Relaxed structures from a DFT study of CHF3 adsorbed on bare NiAl(110)

They can include metastable forms and reference structures, such as a clean host or a free molecule. Learned potentials proposed many of the starting structures, and made any amorphous part.

A slab (Al32CF3HNi32), relaxed in r2SCAN+rVV10 with the first 32 atoms held:
69
Lattice="11.4299 0 0 -5.7149 8.0822 0 0 0 23" pbc="T T F"
Al 1.429 0 5
Al 4.286 0 5
Al 7.144 0 5
Al 10.001 0 5
Ni 0 2.021 5
Ni 2.857 2.021 5
Ni 5.715 2.021 5
Ni 8.572 2.021 5
Al -1.429 4.041 5
Al 1.429 4.041 5
Al 4.286 4.041 5
Al 7.144 4.041 5
Ni -2.857 6.062 5
Ni 0 6.062 5
Ni 2.857 6.062 5
Ni 5.715 6.062 5
Ni 0 0 7.021
Ni 2.857 0 7.021
Ni 5.715 0 7.021
Ni 8.572 0 7.021
Al -1.429 2.021 7.021
Al 1.429 2.021 7.021
Al 4.286 2.021 7.021
Al 7.144 2.021 7.021
Ni -2.857 4.041 7.021
Ni 0 4.041 7.021
Ni 2.857 4.041 7.021
Ni 5.715 4.041 7.021
Al -4.286 6.062 7.021
Al -1.429 6.062 7.021
Al 1.429 6.062 7.021
Al 4.286 6.062 7.021
Al 1.429 0 9.042
Al 4.286 0 9.041
Al 7.143 0.001 9.041
Al 10.001 0 9.042
Ni -0.001 2.021 9.012
Ni 2.858 2.02 9.014
Ni 5.715 2.021 9.014
Ni 8.572 2.021 9.015
Al -1.429 4.041 9.041
Al 1.429 4.041 9.041
Al 4.286 4.041 9.041
Al 7.144 4.041 9.044
Ni -2.857 6.062 9.015
Ni 0 6.061 9.013
Ni 2.857 6.062 9.014
Ni 5.715 6.062 9.015
Ni 2.858 0 10.946
Ni 5.715 0.002 10.945
Ni 8.572 0 10.945
Ni -2.854 4.042 10.949
Ni -0.001 4.042 10.947
Ni 2.857 4.042 10.944
Ni 5.713 4.041 10.947
Ni -5.715 8.081 10.946
Al -1.427 2.02 11.14
Al 1.428 2.019 11.138
Al 4.286 2.021 11.145
Al 7.144 2.021 11.143
Al -4.286 6.061 11.142
Al -1.427 6.063 11.141
Al 1.428 6.064 11.143
Al 4.285 6.061 11.145
H 0.165 4.001 13.9
F 1.438 5.471 14.389
F 1.95 3.366 14.555
C 0.941 4.245 14.63
F 0.458 4.229 15.874

A slab (Al32CF3HNi32), relaxed in r2SCAN+rVV10 with the first 32 atoms held:
69
Lattice="11.4299 0 0 -5.7149 8.0822 0 0 0 23" pbc="T T F"
Al 1.429 0 5
Al 4.286 0 5
Al 7.144 0 5
Al 10.001 0 5
Ni 0 2.021 5
Ni 2.857 2.021 5
Ni 5.715 2.021 5
Ni 8.572 2.021 5
Al -1.429 4.041 5
Al 1.429 4.041 5
Al 4.286 4.041 5
Al 7.144 4.041 5
Ni -2.857 6.062 5
Ni 0 6.062 5
Ni 2.857 6.062 5
Ni 5.715 6.062 5
Ni 0 0 7.021
Ni 2.857 0 7.021
Ni 5.715 0 7.021
Ni 8.572 0 7.021
Al -1.429 2.021 7.021
Al 1.429 2.021 7.021
Al 4.286 2.021 7.021
Al 7.144 2.021 7.021
Ni -2.857 4.041 7.021
Ni 0 4.041 7.021
Ni 2.857 4.041 7.021
Ni 5.715 4.041 7.021
Al -4.286 6.062 7.021
Al -1.429 6.062 7.021
Al 1.429 6.062 7.021
Al 4.286 6.062 7.021
Al 1.429 0.001 9.041
Al 4.286 0 9.043
Al 7.144 0 9.043
Al 10 0.001 9.04
Ni 0 2.02 9.012
Ni 2.857 2.021 9.014
Ni 5.715 2.02 9.014
Ni 8.573 2.021 9.014
Al -1.428 4.042 9.042
Al 1.428 4.042 9.042
Al 4.286 4.041 9.041
Al 7.144 4.041 9.041
Ni -2.857 6.062 9.014
Ni 0 6.062 9.015
Ni 2.857 6.062 9.014
Ni 5.715 6.063 9.013
Ni 2.855 0 10.947
Ni 5.715 0.001 10.947
Ni 8.575 0 10.947
Ni -2.858 4.041 10.945
Ni 0 4.042 10.946
Ni 2.857 4.041 10.945
Ni 5.715 4.041 10.943
Ni 5.715 8.08 10.946
Al -1.428 2.021 11.14
Al 1.427 2.02 11.14
Al 4.286 2.021 11.143
Al 7.144 2.021 11.144
Al -4.286 6.06 11.142
Al -1.429 6.062 11.144
Al 1.429 6.063 11.144
Al 4.285 6.06 11.141
H 5.696 7.968 13.945
F 4.618 6.35 14.436
F 6.789 6.36 14.434
C 5.7 7.12 14.634
F 5.7 7.525 15.905

A slab (Al32CF3HNi32), relaxed in rev-vdW-DF2 with the first 32 atoms held:
69
Lattice="11.5225 0 0 -5.7612 8.1476 0 0 0 23.1863" pbc="T T F"
Al 1.441 0 5.04
Al 4.321 0 5.04
Al 7.202 0 5.04
Al 10.082 0 5.04
Ni 0 2.037 5.04
Ni 2.88 2.037 5.04
Ni 5.761 2.037 5.04
Ni 8.641 2.037 5.04
Al -1.441 4.074 5.04
Al 1.441 4.074 5.04
Al 4.321 4.074 5.04
Al 7.202 4.074 5.04
Ni -2.88 6.111 5.04
Ni 0 6.111 5.04
Ni 2.88 6.111 5.04
Ni 5.761 6.111 5.04
Ni 0 0 7.078
Ni 2.88 0 7.078
Ni 5.761 0 7.078
Ni 8.641 0 7.078
Al -1.441 2.037 7.078
Al 1.441 2.037 7.078
Al 4.321 2.037 7.078
Al 7.202 2.037 7.078
Ni -2.88 4.074 7.078
Ni 0 4.074 7.078
Ni 2.88 4.074 7.078
Ni 5.761 4.074 7.078
Al -4.321 6.111 7.078
Al -1.441 6.111 7.078
Al 1.441 6.111 7.078
Al 4.321 6.111 7.078
Al 1.441 -0.001 9.117
Al 4.321 -0.001 9.117
Al 7.201 0 9.117
Al 10.082 0 9.117
Ni 0 2.037 9.083
Ni 2.881 2.037 9.081
Ni 5.761 2.037 9.083
Ni 8.642 2.037 9.083
Al -1.44 4.074 9.119
Al 1.439 4.074 9.116
Al 4.322 4.073 9.116
Al 7.201 4.074 9.119
Ni -2.881 6.11 9.084
Ni 0 6.11 9.083
Ni 2.881 6.11 9.082
Ni 5.761 6.11 9.083
Ni 0 0 11.038
Ni 5.761 0 11.038
Ni 8.642 0 11.037
Ni -2.881 4.073 11.04
Ni 0.002 4.074 11.04
Ni 2.88 4.074 11.038
Ni 5.759 4.073 11.04
Ni -2.881 8.146 11.039
Al -1.44 2.037 11.244
Al 1.442 2.036 11.239
Al 4.32 2.036 11.239
Al 7.201 2.037 11.245
Al -1.44 6.11 11.245
Al 1.44 6.113 11.241
Al 4.322 6.112 11.242
Al 7.201 6.11 11.245
H 2.864 4.106 14.024
F 1.786 5.686 14.673
F 3.976 5.657 14.683
C 2.87 4.886 14.802
F 2.858 4.347 16.035

A slab (Al32CF3HNi32), relaxed in vdW-DF2 with the first 32 atoms held:
69
Lattice="11.7522 0 0 -5.8761 8.3101 0 0 0 23.6486" pbc="T T F"
Al 1.469 0 5.141
Al 4.407 0 5.141
Al 7.346 0 5.141
Al 10.283 0 5.141
Ni 0 2.078 5.141
Ni 2.938 2.078 5.141
Ni 5.876 2.078 5.141
Ni 8.814 2.078 5.141
Al -1.469 4.155 5.141
Al 1.469 4.155 5.141
Al 4.407 4.155 5.141
Al 7.346 4.155 5.141
Ni -2.938 6.233 5.141
Ni 0 6.233 5.141
Ni 2.938 6.233 5.141
Ni 5.876 6.233 5.141
Ni 0 0 7.219
Ni 2.938 0 7.219
Ni 5.876 0 7.219
Ni 8.814 0 7.219
Al -1.469 2.078 7.219
Al 1.469 2.078 7.219
Al 4.407 2.078 7.219
Al 7.346 2.078 7.219
Ni -2.938 4.155 7.219
Ni 0 4.155 7.219
Ni 2.938 4.155 7.219
Ni 5.876 4.155 7.219
Al -4.407 6.233 7.219
Al -1.469 6.233 7.219
Al 1.469 6.233 7.219
Al 4.407 6.233 7.219
Al 1.47 0 9.311
Al 4.407 0 9.311
Al 7.344 0.001 9.31
Al 10.284 0.001 9.31
Ni 0 2.078 9.253
Ni 2.938 2.079 9.251
Ni 5.876 2.078 9.253
Ni 8.814 2.079 9.252
Al -1.469 4.155 9.313
Al 1.469 4.155 9.311
Al 4.407 4.155 9.311
Al 7.345 4.155 9.313
Ni -2.938 6.232 9.253
Ni 0 6.233 9.252
Ni 2.938 6.232 9.251
Ni 5.877 6.233 9.252
Ni 0.001 0.001 11.277
Ni 2.938 -0.001 11.279
Ni 5.875 0.001 11.277
Ni 8.814 0.002 11.275
Ni -2.938 4.156 11.28
Ni 0.002 4.156 11.281
Ni 2.938 4.157 11.281
Ni 5.874 4.156 11.28
Al -1.469 2.078 11.477
Al 1.471 2.079 11.473
Al 4.406 2.078 11.473
Al 7.345 2.078 11.478
Al -4.408 6.233 11.479
Al -1.469 6.233 11.479
Al 1.468 6.236 11.472
Al 4.409 6.236 11.472
H 2.948 4.301 14.515
F 1.842 5.935 14.975
F 4.06 5.932 14.971
C 2.95 5.156 15.188
F 2.952 4.758 16.491
